Relaxed structures from a DFT study of these cases:
- Al vacancy in Al6Re (Cmcm)
- interstitial Al in Al6Re (Cmcm)
- interstitial Re in Al6Re (Cmcm)
- Re vacancy in Al6Re (Cmcm)
- Al on Re's site in Al6Re (Cmcm)
- Re on Al's site in Al6Re (Cmcm)

They can include metastable forms and reference structures, such as a clean host or a free molecule. Learned potentials proposed many of the starting structures, and made any amorphous part.

A periodic cell (Al193Re31), relaxed in r2SCAN:
224
Lattice="0 13.1501 -8.9985 0 13.1501 8.9985 15.1758 0 8.9985" pbc="T T T"
Al 0.047 12.304 -8.071
Al 1.319 14.559 -6.749
Al 0.047 12.304 -5.426
Al 1.313 9.821 -4.494
Al 1.347 16.398 -4.504
Al 2.398 13.23 -4.433
Al 5.19 13.23 -4.433
Al 3.794 10.804 -3.677
Al 3.794 17.335 -3.596
Al 0.003 20.603 -3.595
Al 7.663 13.99 -3.519
Al 2.429 8.509 -2.254
Al 5.159 8.509 -2.254
Re 0.002 9.585 -2.254
Re 3.794 12.891 -2.272
Re 0.005 16.161 -2.254
Re 7.583 16.161 -2.254
Al 1.374 18.368 -2.253
Al 1.374 5.218 -2.246
Al 1.361 11.786 -2.202
Al 6.227 11.786 -2.202
Al 8.968 11.773 -2.2
Al 2.425 15.101 -2.18
Al 5.163 15.101 -2.18
Re 3.794 19.461 -2.243
Re 0.002 22.736 -2.245
Al 0.003 7.453 -0.904
Al 3.794 10.725 -0.95
Al 3.794 17.339 -0.885
Al -0.001 14.058 -0.845
Al 7.589 14.058 -0.845
Al 1.347 3.248 0.005
Al 2.463 6.584 -0.007
Al 5.125 6.584 -0.007
Al 8.92 9.849 0.003
Al 1.343 9.853 -0.002
Al 6.244 9.853 -0.002
Al 2.465 13.138 0.003
Al 5.123 13.138 0.003
Al 12.704 13.128 0.013
Al 10.042 13.157 0.003
Al 1.336 16.469 0.005
Al 6.252 16.469 0.005
Al 8.919 16.458 -0.002
Al 2.451 19.714 0.001
Al 5.137 19.714 0.001
Al 1.313 22.971 -0.005
Al 3.794 22.083 0.84
Al 3.794 2.391 0.892
Al 7.596 5.706 0.9
Al 3.794 8.982 0.9
Al 11.382 8.986 0.904
Al 0 12.254 0.896
Al 7.588 12.254 0.896
Al 3.794 15.553 0.892
Al 11.374 15.566 0.902
Al 7.595 18.859 0.908
Al 3.794 0.103 2.25
Re 7.605 3.574 2.25
Al 2.391 4.653 2.25
Al 5.196 4.653 2.25
Re 3.794 6.825 2.25
Re 11.383 6.851 2.25
Al 1.374 7.926 2.25
Al 6.214 7.926 2.25
Al 8.959 7.936 2.25
Re 0.007 10.131 2.25
Re 7.581 10.131 2.25
Re 15.157 10.138 2.25
Al 2.424 11.218 2.25
Al 5.164 11.218 2.25
Al 10.005 11.219 2.25
Al 12.746 11.237 2.25
Re 3.794 13.419 2.25
Re 11.36 13.43 2.25
Al 1.371 14.509 2.25
Al 6.217 14.509 2.25
Al 8.947 14.516 2.25
Al 13.763 14.531 2.25
Re 0.005 16.719 2.25
Re 7.583 16.719 2.25
Al 2.431 17.802 2.25
Al 5.157 17.802 2.25
Al 10.011 17.801 2.25
Al 12.746 17.805 2.25
Re 3.794 20.01 2.25
Al 1.364 21.085 2.25
Al 6.224 21.085 2.25
Al 8.968 21.088 2.25
Al 2.369 24.232 2.25
Al 5.219 24.232 2.25
Al 3.794 2.391 3.607
Al 7.596 5.706 3.599
Al 3.794 8.982 3.6
Al 11.382 8.986 3.596
Al 0 12.254 3.603
Al 7.588 12.254 3.603
Al 3.794 15.553 3.607
Al 11.374 15.566 3.598
Al 7.595 18.859 3.591
Al 3.794 22.083 3.659
Al 6.241 3.248 4.495
Al 8.917 3.291 4.502
Al 2.463 6.584 4.507
Al 5.125 6.584 4.507
Al 10.05 6.583 4.5
Al 12.713 6.574 4.5
Al 8.92 9.849 4.496
Al 1.343 9.853 4.501
Al 6.244 9.853 4.501
Al 13.833 9.877 4.505
Al 2.465 13.138 4.496
Al 5.123 13.138 4.496
Al 12.704 13.128 4.486
Al 10.042 13.157 4.496
Al 13.847 16.441 4.502
Al 1.336 16.469 4.495
Al 6.252 16.469 4.495
Al 8.919 16.458 4.501
Al 2.451 19.714 4.498
Al 5.137 19.714 4.498
Al 10.051 19.724 4.5
Al 12.714 19.733 4.5
Al 6.275 22.971 4.504
Al 8.93 23.027 4.505
Al -0.001 14.058 5.344
Al 7.589 14.058 5.344
Al 11.379 4.169 5.399
Al 15.167 7.441 5.408
Al 7.585 7.453 5.403
Al 3.794 10.725 5.449
Al 11.376 10.735 5.401
Al 3.794 17.339 5.384
Al 11.385 17.319 5.399
Al 7.597 20.591 5.408
Al 11.388 23.885 5.401
Al 15.101 13.99 5.479
Al 12.747 1.936 6.73
Al 6.214 5.218 6.745
Al 8.959 5.211 6.745
Re 11.382 6.298 6.749
Al 12.753 8.499 6.744
Al 1.361 11.786 6.702
Al 6.227 11.786 6.702
Al 8.968 11.773 6.699
Re 11.382 12.876 6.749
Al 2.425 15.101 6.679
Al 5.163 15.101 6.679
Al 10.017 15.086 6.73
Al 13.805 18.361 6.745
Re 11.382 19.449 6.749
Re 3.794 19.461 6.742
Al 10.011 21.649 6.744
Re 7.586 22.736 6.744
Re 11.382 26.026 6.749
Al 10.017 1.936 6.768
Al 13.805 5.211 6.753
Al 2.429 8.509 6.753
Al 5.159 8.509 6.753
Al 10.011 8.499 6.754
Re 7.586 9.585 6.754
Al 13.796 11.773 6.798
Re 3.794 12.891 6.771
Al 12.747 15.086 6.768
Re 0.005 16.161 6.754
Re 7.583 16.161 6.754
Al 6.214 18.368 6.752
Al 8.959 18.361 6.753
Al 12.753 21.649 6.754
Al 7.663 13.99 8.018
Al 11.385 4.169 8.099
Al 7.597 7.441 8.09
Al 11.388 10.735 8.096
Al 3.794 17.335 8.096
Al 11.379 17.319 8.099
Al 7.585 20.603 8.094
Al 15.167 20.591 8.09
Al 11.376 23.885 8.096
Al 3.794 10.804 8.176
Al 2.398 13.23 8.933
Al 5.19 13.23 8.933
Al 13.847 3.291 8.995
Al 10.051 6.574 8.998
Al 12.714 6.583 8.998
Al 6.275 9.821 8.994
Al 13.844 9.849 9.002
Al 8.93 9.877 8.993
Al 10.06 13.128 9.012
Al 12.721 13.157 9.001
Al 6.241 16.398 9.003
Al 8.917 16.441 8.995
Al 13.844 16.458 8.997
Al 10.05 19.733 8.998
Al 12.713 19.724 8.998
Al 13.833 23.027 8.993
Al 15.168 5.706 9.898
Al 11.381 8.986 9.902
Al 7.541 12.304 9.926
Al 11.389 15.566 9.9
Al 15.169 18.859 9.906
Re 15.159 3.574 11.248
Re 11.381 6.851 11.248
Al 13.805 7.936 11.248
Re 7.607 10.138 11.248
Al 10.017 11.237 11.248
Al 12.759 11.219 11.248
Re 11.404 13.43 11.248
Al 9 14.531 11.248
Al 13.816 14.516 11.248
Al 6.269 14.559 11.248
Al 10.018 17.805 11.248
Al 12.753 17.801 11.248
Al 13.795 21.088 11.248
Al 15.168 5.706 12.598
Al 11.381 8.986 12.594
Al 7.541 12.304 12.571
Al 11.389 15.566 12.596
Al 15.169 18.859 12.59
Al 13.844 9.849 13.495
Al 10.06 13.128 13.484
Al 12.721 13.157 13.495
Al 13.844 16.458 13.499
Al 13.796 11.773 15.698
Al 15.101 13.99 17.017

A periodic cell (Al191Re33), relaxed in r2SCAN:
224
Lattice="0 13.1501 -8.9985 0 13.1501 8.9985 15.1758 0 8.9985" pbc="T T T"
Al 0.131 12.235 -8.143
Al 1.323 14.481 -6.872
Al 1.332 9.884 -4.511
Al 2.468 13.166 -4.523
Al 5.122 13.161 -4.499
Al 1.335 16.398 -4.527
Al 3.801 10.731 -3.593
Al 7.59 14.026 -3.594
Al 3.789 17.297 -3.612
Al 0.002 20.612 -3.613
Al 1.366 5.225 -2.275
Al 2.418 8.503 -2.259
Al 1.372 11.788 -2.251
Al 6.218 11.788 -2.251
Re 3.791 12.871 -2.252
Al 2.422 15.068 -2.25
Re 0.005 16.151 -2.263
Al 1.371 18.354 -2.268
Al 5.165 8.502 -2.247
Re 0.001 9.589 -2.249
Al 8.96 11.784 -2.247
Al 5.165 15.069 -2.245
Re 7.585 16.159 -2.249
Re 3.79 19.45 -2.249
Al 3.79 10.734 -0.904
Al -0.002 14.035 -0.887
Al 7.593 14.02 -0.904
Al 3.791 17.302 -0.918
Al 1.319 3.352 -0.002
Al 2.452 6.595 -0.004
Al 5.123 6.594 -0.003
Al 1.331 9.851 0.005
Al 6.254 9.865 -0.002
Al 8.917 9.859 0.001
Al 2.464 13.15 0
Al 5.127 13.15 0
Al 10.064 13.15 0
Al 12.762 13.15 0
Al 1.331 16.449 -0.005
Al 6.254 16.435 0.002
Al 8.917 16.441 -0.001
Al 2.452 19.706 0.004
Al 5.123 19.706 0.003
Al 1.319 22.948 0.002
Al 3.75 2.321 0.745
Al 7.585 5.698 0.895
Al 3.791 8.998 0.918
Al 11.379 8.985 0.899
Al -0.002 12.265 0.887
Al 7.593 12.28 0.904
Al 3.79 15.566 0.904
Al 11.385 15.56 0.896
Al 7.588 18.853 0.902
Al 3.796 22.09 0.887
Al 2.399 24.379 2.117
Re 3.811 0.254 2.221
Re 7.588 3.569 2.247
Al 2.42 4.641 2.239
Al 5.172 4.653 2.239
Re 3.79 6.85 2.249
Re 11.38 6.852 2.249
Al 8.958 7.94 2.246
Re 7.585 10.141 2.249
Al 5.165 11.231 2.245
Al 10.015 11.222 2.248
Al 12.766 11.238 2.231
Re 11.375 13.428 2.245
Al 8.96 14.516 2.247
Re 0.001 16.711 2.249
Re 7.59 16.718 2.25
Al 5.165 17.799 2.247
Al 10.012 17.804 2.245
Al 12.748 17.804 2.245
Al 6.216 21.089 2.243
Al 8.961 21.092 2.25
Al 1.371 7.946 2.268
Al 6.214 7.939 2.256
Re 0.005 10.149 2.263
Re 15.169 10.121 2.253
Al 2.422 11.232 2.25
Re 3.791 13.429 2.252
Al 1.372 14.512 2.251
Al 6.218 14.513 2.251
Al 13.795 14.507 2.276
Al 2.418 17.798 2.259
Re 3.794 19.993 2.256
Al 1.366 21.075 2.275
Al 5.177 24.361 2.296
Al 3.793 2.432 3.511
Al 15.168 12.306 3.547
Al 0.002 5.688 3.613
Al 7.585 5.708 3.589
Al 3.789 9.003 3.612
Al 11.387 8.996 3.587
Al 7.59 12.274 3.594
Al 3.801 15.569 3.593
Al 11.387 15.565 3.586
Al 7.59 18.86 3.589
Al 3.781 22.14 3.587
Al 6.252 3.294 4.496
Al 8.917 3.294 4.501
Al 2.465 6.575 4.499
Al 5.126 6.575 4.499
Al 10.048 6.575 4.499
Al 12.708 6.575 4.499
Al 1.335 9.902 4.527
Al 6.252 9.856 4.503
Al 8.917 9.856 4.497
Al 13.843 9.889 4.503
Al 2.468 13.134 4.523
Al 5.122 13.139 4.499
Al 12.712 13.129 4.49
Al 10.051 13.152 4.494
Al 1.332 16.417 4.511
Al 8.923 16.44 4.496
Al 13.845 16.429 4.492
Al 6.26 16.462 4.497
Al 2.465 19.725 4.499
Al 5.132 19.725 4.499
Al 10.049 19.725 4.499
Al 12.711 19.725 4.499
Al 6.26 22.989 4.502
Al 8.923 23.011 4.503
Al 11.387 4.154 5.412
Al 7.585 7.442 5.409
Al 15.173 7.473 5.375
Al 11.376 10.727 5.407
Al 7.589 14.031 5.383
Al 15.164 13.987 5.432
Al 3.781 17.311 5.411
Al 11.382 17.308 5.396
Al 7.59 20.591 5.409
Al 11.387 23.885 5.412
Al 3.793 10.718 5.488
Al 6.214 5.211 6.743
Al 13.801 5.22 6.739
Re 11.38 6.298 6.749
Al 12.753 8.501 6.739
Al 8.961 11.782 6.736
Re 11.385 12.868 6.747
Al 5.177 15.089 6.703
Al 10.014 15.07 6.739
Al 12.756 15.07 6.75
Re 7.591 16.158 6.746
Al 8.961 18.358 6.749
Al 13.804 18.35 6.73
Re 11.382 19.442 6.747
Re 3.794 19.457 6.743
Re 7.59 22.732 6.749
Al 10.015 1.928 6.751
Al 12.766 1.912 6.767
Al 8.958 5.21 6.753
Al 2.42 8.509 6.76
Al 5.172 8.497 6.759
Al 10.008 8.494 6.75
Re 7.588 9.581 6.752
Al 6.221 11.777 6.75
Al 13.803 11.779 6.776
Re 3.811 12.896 6.778
Al 6.216 18.361 6.756
Al 10.012 21.646 6.753
Al 12.748 21.646 6.754
Re 15.166 22.725 6.761
Re 11.375 26.023 6.753
Al 1.323 11.82 6.872
Al 2.399 15.072 6.882
Al 11.379 4.165 8.099
Al 15.172 7.437 8.067
Al 7.585 7.452 8.104
Al 11.384 10.73 8.092
Al 7.607 14.008 8.07
Al 0.131 14.066 8.143
Al 11.38 17.304 8.087
Al 3.796 17.36 8.112
Al 7.588 20.598 8.096
Al 15.163 20.563 8.073
Al 11.385 23.89 8.102
Al 3.75 10.829 8.254
Al 13.848 3.279 8.994
Al 10.048 6.577 9
Al 12.711 6.596 8.997
Al 13.845 9.849 9.006
Al 6.247 9.903 8.999
Al 8.916 9.864 9
Re 2.438 13.15 8.999
Al 5.184 13.15 8.999
Al 10.055 13.15 8.999
Al 12.713 13.15 8.999
Al 6.247 16.398 8.998
Al 8.916 16.436 8.997
Al 13.845 16.451 8.991
Al 10.048 19.723 8.998
Al 12.711 19.704 9
Al 13.848 23.021 9.003
Al 15.163 5.738 9.924
Al 11.38 8.997 9.91
Al 7.607 12.292 9.927
Al 11.384 15.57 9.905
Al 15.172 18.863 9.93
Re 15.166 3.576 11.236
Al 12.756 11.23 11.247
Al 6.221 14.523 11.247
Al 13.803 14.521 11.221
Al 10.008 17.806 11.247
Re 11.382 6.858 11.25
Al 13.804 7.95 11.267
Re 7.591 10.142 11.251
Al 10.014 11.23 11.258
Re 11.385 13.432 11.25
Al 8.961 14.518 11.261
Al 12.753 17.8 11.258
Al 13.801 21.081 11.258
Al 11.382 8.992 12.601
Al 7.589 12.269 12.614
Al 15.164 12.313 12.565
Al 11.376 15.573 12.59
Al 15.173 18.828 12.622
Al 13.845 9.871 13.505
Al 10.051 13.148 13.503
Al 12.712 13.171 13.507
Al 13.843 16.411 13.494
Al 15.168 13.994 14.45
Al 13.795 11.793 15.721
Re 15.169 16.179 15.744

A periodic cell (Al191Re33), relaxed in r2SCAN:
224
Lattice="0 13.1501 -8.9985 0 13.1501 8.9985 15.1758 0 8.9985" pbc="T T T"
Al 0.015 12.255 -8.123
Re 0.017 10.149 -6.73
Al 1.374 14.509 -6.733
Al 1.369 10.011 -4.471
Al 2.452 13.066 -4.465
Al 5.136 13.066 -4.465
Al 1.327 16.477 -4.493
Re 3.794 10.741 -3.7
Al 0.043 7.475 -3.638
Al 0.028 13.985 -3.553
Al 7.56 13.985 -3.553
Al 3.794 17.312 -3.581
Al 0.003 20.598 -3.598
Al 2.46 8.596 -2.445
Al 5.128 8.596 -2.445
Re 3.794 19.454 -2.254
Al 1.378 5.21 -2.218
Al 1.431 11.722 -2.231
Al 6.157 11.722 -2.231
Al 8.948 11.792 -2.24
Re 3.794 12.936 -2.189
Al 2.423 15.098 -2.245
Al 5.165 15.098 -2.245
Re 0.004 16.157 -2.249
Re 7.584 16.157 -2.249
Al 1.371 18.367 -2.237
Al 3.794 10.699 -1.005
Al 0.004 7.428 -0.944
Al 0.013 14.029 -0.883
Al 7.575 14.029 -0.883
Al 3.794 17.336 -0.883
Al 1.334 3.255 0.011
Al 2.467 6.64 -0.022
Al 5.121 6.64 -0.022
Al 1.335 9.837 -0.022
Al 6.252 9.837 -0.022
Al 8.917 9.857 0.002
Al 2.468 13.139 0.022
Al 5.12 13.139 0.022
Al 12.713 13.133 0.003
Al 10.051 13.154 -0.003
Al 1.326 16.446 0.003
Al 6.262 16.446 0.003
Al 8.923 16.443 -0.002
Al 2.462 19.754 0
Al 5.126 19.754 0
Al 1.336 22.983 0.009
Al 3.794 2.39 0.933
Al 0.008 5.71 0.901
Al 7.58 5.71 0.901
Al 3.794 9.038 0.917
Al 11.384 8.993 0.902
Al 7.591 12.283 0.917
Al 3.794 15.557 0.9
Al 11.385 15.568 0.9
Al 0.005 18.86 0.912
Al 7.583 18.86 0.912
Al 3.794 22.159 0.946
Al 2.426 4.655 2.227
Al 5.162 4.655 2.227
Re 3.794 6.862 2.236
Re 11.384 6.858 2.249
Al 8.96 7.948 2.246
Re 0.009 10.145 2.246
Re 7.579 10.145 2.246
Al 10.008 11.228 2.247
Re 11.379 13.433 2.247
Al 13.802 14.522 2.225
Re 7.597 16.713 2.247
Al 2.419 17.793 2.23
Al 5.169 17.793 2.23
Al 10.014 17.804 2.249
Re 3.794 19.988 2.248
Re 3.794 0.246 2.296
Re 0.004 3.567 2.252
Re 7.584 3.567 2.252
Al 1.375 7.943 2.257
Al 6.213 7.943 2.257
Al 2.419 11.237 2.275
Al 5.169 11.237 2.275
Al 12.751 11.227 2.253
Re 3.794 13.431 2.274
Al 1.373 14.519 2.255
Al 6.215 14.519 2.255
Al 8.96 14.515 2.251
Al 12.756 17.806 2.255
Al 1.377 21.086 2.289
Al 6.211 21.086 2.289
Al 8.955 21.101 2.251
Al 2.445 24.325 2.27
Al 5.143 24.325 2.27
Al 15.122 12.331 3.542
Al 3.794 2.387 3.645
Al 7.594 5.709 3.589
Al 3.794 8.984 3.603
Al 11.384 8.998 3.593
Al -0.001 12.279 3.601
Al 7.589 12.279 3.601
Al 3.794 15.588 3.588
Al 11.382 15.569 3.589
Al 7.605 18.838 3.6
Al 3.794 22.042 3.675
Al 6.261 3.327 4.505
Al 8.917 3.26 4.498
Al 2.462 6.563 4.493
Al 5.126 6.563 4.493
Al 10.052 6.582 4.497
Al 12.715 6.582 4.501
Al 1.329 9.869 4.504
Al 6.258 9.869 4.504
Al 8.921 9.865 4.497
Al 13.86 9.865 4.498
Al 10.049 13.148 4.498
Al 2.463 13.151 4.517
Al 5.125 13.151 4.517
Al 12.713 13.17 4.506
Al 8.919 16.426 4.5
Al 13.847 16.41 4.498
Al 1.336 16.467 4.504
Al 6.252 16.467 4.504
Al 2.462 19.607 4.487
Al 5.126 19.607 4.487
Al 10.049 19.732 4.501
Al 12.712 19.732 4.497
Al 8.903 23.016 4.498
Al 6.219 23.161 4.527
Al 11.378 4.157 5.399
Al 7.584 7.448 5.401
Al 3.794 10.741 5.404
Al 11.391 10.737 5.401
Al 0.005 14.024 5.407
Al 7.583 14.024 5.407
Al 11.386 17.307 5.399
Al 7.545 20.625 5.361
Al 11.373 23.887 5.401
Al 3.794 17.267 5.474
Al 8.961 5.204 6.739
Al 13.808 5.211 6.734
Re 11.38 6.293 6.745
Al 2.421 8.497 6.742
Al 5.167 8.497 6.742
Al 10.014 8.499 6.748
Al 12.754 8.49 6.741
Re 15.147 9.578 6.746
Al 8.961 11.78 6.744
Al 8.956 18.361 6.734
Al 13.802 18.354 6.739
Re 11.383 19.444 6.745
Re 3.794 19.465 6.746
Al 10.01 21.64 6.741
Al 12.75 21.649 6.748
Re 7.616 22.728 6.746
Al 10.008 1.918 6.753
Al 12.754 1.922 6.753
Al 6.217 5.216 6.762
Re 7.591 9.582 6.75
Al 1.37 11.783 6.77
Al 6.218 11.783 6.77
Al 13.815 11.792 6.758
Re 3.794 12.867 6.772
Re 11.377 12.869 6.75
Al 2.421 15.066 6.77
Al 5.167 15.066 6.77
Al 10.009 15.072 6.753
Al 12.756 15.068 6.753
Re 0.004 16.159 6.753
Re 7.584 16.159 6.753
Al 6.21 18.36 6.781
Re 15.173 22.732 6.75
Re 11.387 26.02 6.75
Al 11.385 4.157 8.088
Al 7.594 7.438 8.084
Al 3.794 10.707 8.086
Al 11.387 10.73 8.089
Al 7.595 14.025 8.097
Al 11.378 17.307 8.088
Al 7.584 20.578 8.055
Al 15.17 20.588 8.084
Al 11.377 23.88 8.089
Al 3.794 17.351 8.166
Al 13.847 3.305 8.997
Al 10.051 6.572 8.998
Al 12.717 6.572 8.995
Al 6.252 9.833 9.008
Al 8.917 9.86 9.006
Al 13.846 9.857 9.001
Al 10.051 13.133 9.002
Al 2.462 13.154 9.019
Al 5.126 13.154 9.019
Al 12.713 13.154 8.996
Al 6.254 16.406 9.01
Al 13.84 16.443 8.996
Al 8.917 16.455 8.997
Al 10.047 19.722 8.995
Al 12.713 19.722 8.998
Al 13.847 23.011 9.006
Al 11.38 8.993 9.901
Al 7.573 12.255 9.874
Al 15.173 12.283 9.915
Al 11.379 15.568 9.898
Re 11.38 6.858 11.248
Al 13.803 7.948 11.245
Al 12.756 11.228 11.245
Re 11.384 13.433 11.246
Al 8.962 14.522 11.223
Al 13.804 14.515 11.25
Re 15.167 16.713 11.245
Al 12.75 17.804 11.247
Al 13.809 21.101 11.249
Re 7.57 10.149 11.267
Al 10.012 11.227 11.252
Al 6.213 14.509 11.264
Al 10.007 17.806 11.253
Al 7.641 12.331 12.54
Al 15.17 5.709 12.588
Al 11.379 8.998 12.591
Al 11.381 15.569 12.587
Al 15.158 18.838 12.598
Al 13.843 9.865 13.495
Al 12.714 13.148 13.497
Al 10.051 13.17 13.504
Al 13.845 16.426 13.498
Al 13.802 11.78 15.743
Al 15.168 14.025 17.095

A periodic cell (Al191Re33), relaxed in r2SCAN:
224
Lattice="0 13.1501 -8.9985 0 13.1501 8.9985 15.1758 0 8.9985" pbc="T T T"
Al 0.042 12.292 -8.085
Re 0.02 10.15 -6.749
Al 1.373 14.548 -6.749
Al 0.042 12.292 -5.412
Al 5.123 12.917 -4.609
Al 1.338 9.833 -4.508
Al 2.468 13.222 -4.489
Al 1.329 16.442 -4.497
Al -0.001 7.442 -3.591
Al 3.725 10.711 -3.573
Al 7.524 14.017 -3.628
Al 3.784 17.303 -3.583
Al 0.003 20.596 -3.596
Al 1.371 5.21 -2.26
Al 5.146 8.518 -2.326
Re 0.007 9.581 -2.253
Al 1.37 11.795 -2.253
Al 8.962 11.789 -2.257
Re 3.81 12.862 -2.273
Al 5.159 15.069 -2.268
Re 7.574 16.154 -2.261
Al 2.417 8.484 -2.193
Al 6.218 11.787 -2.21
Al 2.426 15.068 -2.239
Al 1.371 18.36 -2.239
Re 3.796 19.444 -2.248
Re 0.007 22.731 -2.246
Al 0.003 7.446 -0.903
Al 3.794 10.739 -0.894
Al 0.004 14.026 -0.898
Al 7.593 14.01 -0.929
Al 3.795 17.315 -0.894
Al -0.001 20.592 -0.908
Al 1.329 3.292 -0.002
Al 2.465 6.563 0.004
Al 5.127 6.571 -0.006
Al 6.254 9.839 -0.006
Al 1.331 9.894 -0.002
Al 8.919 9.854 -0.001
Al 2.465 13.137 -0.009
Al 10.052 13.146 -0.002
Al 12.717 13.143 -0.001
Al 5.124 13.172 -0.005
Al 1.33 16.442 -0.001
Al 6.252 16.405 0
Al 8.915 16.441 -0.006
Al 2.465 19.744 -0.003
Al 5.113 19.759 0.01
Al 1.338 22.983 0.009
Al 3.809 2.431 0.907
Al 0 5.707 0.906
Al 7.597 5.718 0.907
Al 3.781 8.996 0.909
Al 11.394 8.997 0.907
Al 0.001 12.278 0.904
Al 7.583 12.28 0.904
Al 3.784 15.566 0.904
Al 11.379 15.567 0.907
Al 7.583 18.84 0.9
Al 0.002 18.861 0.909
Al 3.897 22.21 0.956
Re 3.745 0.318 2.25
Re 7.59 3.571 2.25
Al 2.424 4.651 2.25
Al 5.169 4.673 2.25
Re 3.792 6.861 2.25
Re 11.386 6.86 2.25
Al 1.372 7.945 2.25
Al 6.214 7.941 2.25
Al 8.965 7.951 2.25
Re 0.004 10.144 2.25
Re 7.586 10.143 2.25
Al 2.427 11.229 2.25
Al 5.166 11.227 2.25
Al 10.012 11.227 2.25
Al 12.768 11.237 2.25
Re 3.793 13.43 2.25
Re 11.382 13.428 2.25
Al 1.371 14.512 2.25
Al 6.218 14.511 2.25
Al 8.96 14.517 2.25
Al 13.809 14.511 2.25
Re 0.002 16.72 2.25
Re 7.582 16.711 2.25
Al 2.42 17.81 2.25
Al 5.158 17.804 2.25
Al 10.011 17.797 2.25
Al 12.752 17.799 2.25
Re 3.779 20.011 2.25
Al 8.97 21.041 2.25
Al 1.407 21.122 2.25
Al 6.179 21.136 2.25
Re 5.263 24.14 2.25
Al 2.509 24.367 2.25
Al 3.897 22.21 3.544
Al 3.809 2.431 3.592
Al 0 5.707 3.593
Al 7.597 5.718 3.592
Al 3.781 8.996 3.59
Al 11.394 8.997 3.592
Al 0.001 12.278 3.596
Al 7.583 12.28 3.595
Al 3.784 15.566 3.596
Al 11.379 15.567 3.592
Al 7.583 18.84 3.599
Al 0.002 18.861 3.591
Al 6.259 3.348 4.498
Al 8.917 3.261 4.49
Al 2.465 6.563 4.496
Al 5.127 6.571 4.505
Al 10.051 6.595 4.501
Al 12.714 6.57 4.497
Al 6.254 9.839 4.505
Al 1.331 9.894 4.501
Al 8.919 9.854 4.5
Al 13.855 9.878 4.498
Al 2.465 13.137 4.508
Al 10.052 13.146 4.501
Al 12.717 13.143 4.5
Al 5.124 13.172 4.505
Al 1.33 16.442 4.5
Al 6.252 16.405 4.499
Al 8.915 16.441 4.506
Al 13.842 16.438 4.502
Al 2.465 19.744 4.502
Al 10.055 19.711 4.501
Al 12.716 19.729 4.504
Al 5.113 19.759 4.49
Al 8.947 23.005 4.503
Al 6.252 23.065 4.521
Al 11.373 4.157 5.398
Al 7.575 7.442 5.431
Al 3.794 10.739 5.393
Al 11.381 10.728 5.412
Al 0.004 14.026 5.398
Al 7.593 14.01 5.428
Al 15.164 14.019 5.412
Al 3.795 17.315 5.393
Al 11.378 17.301 5.41
Al 7.587 20.612 5.376
Al 11.392 23.882 5.397
Al 9.997 1.914 6.735
Al 12.748 1.922 6.744
Al 8.957 5.203 6.742
Al 13.802 5.208 6.75
Re 11.381 6.291 6.744
Al 2.417 8.484 6.692
Al 12.759 8.494 6.748
Al 6.218 11.787 6.709
Al 2.426 15.068 6.738
Al 6.214 18.366 6.723
Al 13.802 18.358 6.748
Re 3.796 19.444 6.747
Al 10.014 21.645 6.737
Al 12.759 21.644 6.75
Re 7.59 22.74 6.739
Re 11.379 26.018 6.745
Al 6.214 5.216 6.774
Al 5.146 8.518 6.825
Al 10.014 8.495 6.761
Re 7.59 9.59 6.759
Al 1.37 11.795 6.752
Al 8.962 11.789 6.756
Al 13.804 11.78 6.76
Re 3.81 12.862 6.772
Re 11.379 12.868 6.752
Al 5.159 15.069 6.767
Al 9.997 15.064 6.763
Al 12.748 15.072 6.753
Re 7.574 16.154 6.76
Re 15.172 16.159 6.751
Al 8.957 18.353 6.755
Re 11.381 19.441 6.753
Al 11.378 4.151 8.087
Al 7.587 7.462 8.121
Al 3.725 10.711 8.072
Al 11.392 10.731 8.101
Al 7.524 14.017 8.128
Al 3.784 17.303 8.082
Al 11.373 17.307 8.1
Al 7.575 20.592 8.067
Al 11.381 23.878 8.086
Al 13.842 3.288 8.996
Al 10.055 6.56 8.997
Al 12.716 6.578 8.994
Al 13.849 9.85 8.995
Al 6.252 9.915 8.977
Al 8.947 9.855 8.995
Al 12.716 13.149 8.997
Al 2.468 13.222 8.989
Al 10.047 13.157 9.009
Al 8.917 16.412 9.007
Al 6.259 16.498 9
Al 13.844 16.451 8.998
Al 10.051 19.745 8.997
Al 12.714 19.72 9.001
Al 13.855 23.028 8.999
Al 5.123 12.917 9.109
Al 11.386 8.983 9.907
Al 7.586 12.267 9.935
Al 11.384 15.566 9.905
Re 15.165 3.574 11.248
Re 11.392 6.844 11.248
Al 13.807 7.943 11.248
Re 7.681 10.097 11.248
Al 10.046 11.236 11.248
Al 12.765 11.22 11.248
Re 11.407 13.432 11.248
Al 6.191 14.513 11.248
Al 8.946 14.492 11.248
Al 13.812 14.52 11.248
Al 10.011 17.807 11.248
Al 12.755 17.808 11.248
Al 13.822 21.093 11.248
Al 11.386 8.983 12.589
Al 7.586 12.267 12.561
Al 11.384 15.566 12.592
Al 13.849 9.85 13.501
Al 12.716 13.149 13.5
Al 10.047 13.157 13.488
Al 13.844 16.451 13.498
Al 13.804 11.78 15.736
Re 15.172 16.159 15.745
Al 15.164 14.019 17.085
